Relaxed structures: PbO on ZrSeS

In the stack, the two sheets are strained by up to about 3% to share a cell.

The stack (O24Pb24S15Se15Zr15), relaxed in r2SCAN+rVV10:
93
Lattice="11.1766 0 0 -5.5883 16.4498 0 0 0 22.8858" pbc="T T F"
Se -0.003 2.188 7.011
Se 3.728 2.187 7.01
Se 7.451 2.187 7.013
Se 1.862 5.479 7.008
Se 5.591 5.478 7.013
Se 9.312 5.477 7.014
Se -0.003 8.769 7.011
Se 3.728 8.77 7.01
Se 7.451 8.764 7.013
Se -1.863 12.055 7.012
Se 1.863 12.059 7.01
Se 5.589 12.056 7.012
Se -3.726 15.343 7.01
Se 0.001 15.348 7.012
Se 3.725 15.348 7.012
Zr 0.002 -0.002 8.614
Zr 3.724 -0.001 8.614
Zr 1.863 3.291 8.613
Zr 5.586 3.287 8.615
Zr 9.315 3.286 8.616
Zr 0.003 6.578 8.614
Zr 3.723 6.58 8.613
Zr 7.451 6.577 8.618
Zr -1.862 9.867 8.616
Zr 1.863 9.87 8.616
Zr 5.587 9.867 8.616
Zr -3.726 13.159 8.616
Zr 0.001 13.157 8.616
Zr 3.725 13.157 8.617
Zr 1.863 16.446 8.619
S 1.863 1.1 9.982
S 5.586 1.104 10.003
S 9.315 1.104 10.007
S 0.005 4.395 9.993
S 3.721 4.395 9.988
S 7.451 4.391 10.01
S -1.861 7.683 10.004
S 1.863 7.688 9.988
S 5.584 7.685 10.002
S -3.726 10.968 9.998
S 0.003 10.977 9.999
S 3.722 10.978 9.999
S -1.864 14.261 9.993
S 1.863 14.266 10.006
S 5.589 14.263 9.996
Pb 7.297 1.542 13.446
Pb 7.297 7.025 13.447
Pb -1.09 9.765 13.449
Pb 1.707 12.503 13.447
Pb 4.496 15.25 13.449
Pb 1.705 1.543 13.466
Pb -1.095 4.283 13.455
Pb 4.509 4.282 13.461
Pb 1.705 7.019 13.463
Pb 4.504 9.763 13.451
Pb -3.882 12.511 13.45
Pb -1.082 15.251 13.453
O 0.31 0.17 14.674
O 3.104 0.172 14.675
O 5.9 0.173 14.676
O 8.692 0.172 14.676
O 0.309 2.915 14.677
O 3.105 2.914 14.676
O 5.9 2.911 14.677
O 8.692 2.911 14.678
O 0.308 5.651 14.677
O 3.107 5.652 14.677
O 5.9 5.655 14.677
O 8.691 5.655 14.678
O -2.483 8.395 14.676
O 0.311 8.395 14.674
O 3.103 8.394 14.674
O 5.899 8.394 14.676
O -2.485 11.138 14.673
O 0.309 11.136 14.674
O 3.106 11.135 14.673
O 5.899 11.137 14.672
O -2.482 13.881 14.674
O 0.311 13.878 14.672
O 3.103 13.877 14.673
O 5.897 13.881 14.674
Pb 4.504 1.539 15.896
Pb 10.087 1.54 15.896
Pb 1.707 4.283 15.897
Pb 7.296 4.282 15.896
Pb -1.089 7.025 15.896
Pb 4.504 7.026 15.896
Pb 1.707 9.768 15.895
Pb 7.296 9.766 15.895
Pb -1.087 12.507 15.895
Pb 4.501 12.507 15.894
Pb -3.881 15.247 15.895
Pb 1.708 15.249 15.895
